Relaxed structures: MnRhCoAl

In MnRhCoAl, every Rh atom was replaced by Cu or Pt. Each began in the structure of MnRhCoAl, and the atoms and the lattice relaxed within its symmetry.

MnRhCoAl (F-43m), spin-polarized, relaxed in r2SCAN (our DFT code):
{"group": "F-43m", "cell": {"a": 5.865}, "sites": [["Al", "4b", 0, 0, 0.5], ["Co", "4c", 0.25, 0.25, 0.25], ["Mn", "4a", 0, 0, 0], ["Rh", "4d", 0.25, 0.25, 0.75]]}

MnRhCoAl (F-43m), spin-polarized, relaxed in OFR2 (VASP):
{"group": "F-43m", "cell": {"a": 5.818}, "sites": [["Al", "4b", 0, 0, 0.5], ["Co", "4c", 0.25, 0.25, 0.25], ["Mn", "4a", 0, 0, 0], ["Rh", "4d", 0.25, 0.25, 0.75]]}

MnRhCoAl (F-43m), spin-polarized, relaxed in r2SCAN+rVV10 (our DFT code):
{"group": "F-43m", "cell": {"a": 5.846}, "sites": [["Al", "4b", 0, 0, 0.5], ["Co", "4c", 0.25, 0.25, 0.25], ["Mn", "4a", 0, 0, 0], ["Rh", "4d", 0.25, 0.25, 0.75]]}

MnRhCoAl (F-43m), spin-polarized, relaxed in HSE06 (our DFT code):
{"group": "F-43m", "cell": {"a": 5.976}, "sites": [["Al", "4b", 0, 0, 0.5], ["Co", "4c", 0.25, 0.25, 0.25], ["Mn", "4a", 0, 0, 0], ["Rh", "4d", 0.25, 0.25, 0.75]]}

MnRhCoAl (F-43m), spin-polarized, relaxed in HSE12s (our DFT code) (doubtful):
{"group": "F-43m", "cell": {"a": 6.058}, "sites": [["Al", "4b", 0, 0, 0.5], ["Co", "4c", 0.25, 0.25, 0.25], ["Mn", "4a", 0, 0, 0], ["Rh", "4d", 0.25, 0.25, 0.75]]}

MnCuCoAl (F-43m), spin-polarized, relaxed in LDA (Quantum ESPRESSO):
{"group": "F-43m", "cell": {"a": 5.66}, "sites": [["Al", "4b", 0, 0, 0.5], ["Co", "4c", 0.25, 0.25, 0.25], ["Cu", "4d", 0.25, 0.25, 0.75], ["Mn", "4a", 0, 0, 0]]}

MnCuCoAl (F-43m), spin-polarized, relaxed in OFR2 (VASP):
{"group": "F-43m", "cell": {"a": 5.763}, "sites": [["Al", "4b", 0, 0, 0.5], ["Co", "4c", 0.25, 0.25, 0.25], ["Cu", "4d", 0.25, 0.25, 0.75], ["Mn", "4a", 0, 0, 0]]}

MnCuCoAl (F-43m), spin-polarized, relaxed in r2SCAN+rVV10 (our DFT code):
{"group": "F-43m", "cell": {"a": 5.824}, "sites": [["Al", "4b", 0, 0, 0.5], ["Co", "4c", 0.25, 0.25, 0.25], ["Cu", "4d", 0.25, 0.25, 0.75], ["Mn", "4a", 0, 0, 0]]}

MnCuCoAl (F-43m), spin-polarized, relaxed in HSE06 (our DFT code):
{"group": "F-43m", "cell": {"a": 5.966}, "sites": [["Al", "4b", 0, 0, 0.5], ["Co", "4c", 0.25, 0.25, 0.25], ["Cu", "4d", 0.25, 0.25, 0.75], ["Mn", "4a", 0, 0, 0]]}

MnCuCoAl (F-43m), spin-polarized, relaxed in HSE12s (our DFT code):
{"group": "F-43m", "cell": {"a": 6.037}, "sites": [["Al", "4b", 0, 0, 0.5], ["Co", "4c", 0.25, 0.25, 0.25], ["Cu", "4d", 0.25, 0.25, 0.75], ["Mn", "4a", 0, 0, 0]]}

MnPtCoAl (F-43m), spin-polarized, relaxed in r2SCAN (our DFT code):
{"group": "F-43m", "cell": {"a": 5.959}, "sites": [["Al", "4b", 0, 0, 0.5], ["Co", "4c", 0.25, 0.25, 0.25], ["Mn", "4a", 0, 0, 0], ["Pt", "4d", 0.25, 0.25, 0.75]]}

MnPtCoAl (F-43m), spin-polarized, relaxed in LDA (Quantum ESPRESSO):
{"group": "F-43m", "cell": {"a": 5.849}, "sites": [["Al", "4b", 0, 0, 0.5], ["Co", "4c", 0.25, 0.25, 0.25], ["Mn", "4a", 0, 0, 0], ["Pt", "4d", 0.25, 0.25, 0.75]]}

MnPtCoAl (F-43m), spin-polarized, relaxed in OFR2 (VASP):
{"group": "F-43m", "cell": {"a": 5.922}, "sites": [["Al", "4b", 0, 0, 0.5], ["Co", "4c", 0.25, 0.25, 0.25], ["Mn", "4a", 0, 0, 0], ["Pt", "4d", 0.25, 0.25, 0.75]]}

MnPtCoAl (F-43m), spin-polarized, relaxed in r2SCAN+rVV10 (our DFT code):
{"group": "F-43m", "cell": {"a": 5.941}, "sites": [["Al", "4b", 0, 0, 0.5], ["Co", "4c", 0.25, 0.25, 0.25], ["Mn", "4a", 0, 0, 0], ["Pt", "4d", 0.25, 0.25, 0.75]]}

MnPtCoAl (F-43m), spin-polarized, relaxed in HSE06 (our DFT code):
{"group": "F-43m", "cell": {"a": 6.017}, "sites": [["Al", "4b", 0, 0, 0.5], ["Co", "4c", 0.25, 0.25, 0.25], ["Mn", "4a", 0, 0, 0], ["Pt", "4d", 0.25, 0.25, 0.75]]}

MnPtCoAl (F-43m), spin-polarized, relaxed in HSE12s (our DFT code):
{"group": "F-43m", "cell": {"a": 6.098}, "sites": [["Al", "4b", 0, 0, 0.5], ["Co", "4c", 0.25, 0.25, 0.25], ["Mn", "4a", 0, 0, 0], ["Pt", "4d", 0.25, 0.25, 0.75]]}
